Relaxed surfaces of Fe8ClS7 (P4mm)

Miller indices refer to the conventional cell with roughly a = 7.7 Å, c = 5.3 Å. A slab's termination, or an adsorbate's site, needn't be the most stable one. Unless it was free, the lattice is the bulk crystal's, which may come from another functional.

A (001) slab (2 Cl, 16 Fe and 14 S atoms, net moment 0.4 μB), relaxed in r2SCAN with the first 8 atoms held:
32
Lattice="7.4596 0 0 0 7.4596 0 0 0 22.6605" pbc="T T F"
S 3.73 0 9.705
S 0 3.73 9.705
Cl 0 0 10
S 3.73 3.73 9.994
S 1.872 1.872 12.66
S 5.588 1.872 12.66
S 1.872 5.588 12.66
S 5.588 5.588 12.66
S 1.873 1.873 7.066
S 5.587 1.873 7.066
S 1.873 5.587 7.066
S 5.587 5.587 7.066
Fe 1.828 0 8.342
Fe 5.632 0 8.342
Fe 0 1.828 8.342
Fe 0 5.632 8.342
Fe 3.73 1.967 8.449
Fe 1.967 3.73 8.449
Fe 5.492 3.73 8.449
Fe 3.73 5.492 8.449
Fe 1.825 0 13.938
Fe 5.635 0 13.938
Fe 0 1.825 13.938
Fe 0 5.635 13.938
Fe 3.73 1.97 14.041
Fe 1.97 3.73 14.041
Fe 5.49 3.73 14.041
Fe 3.73 5.49 14.041
S 3.73 0 15.291
S 0 3.73 15.291
Cl 0 0 15.608
S 3.73 3.73 15.594
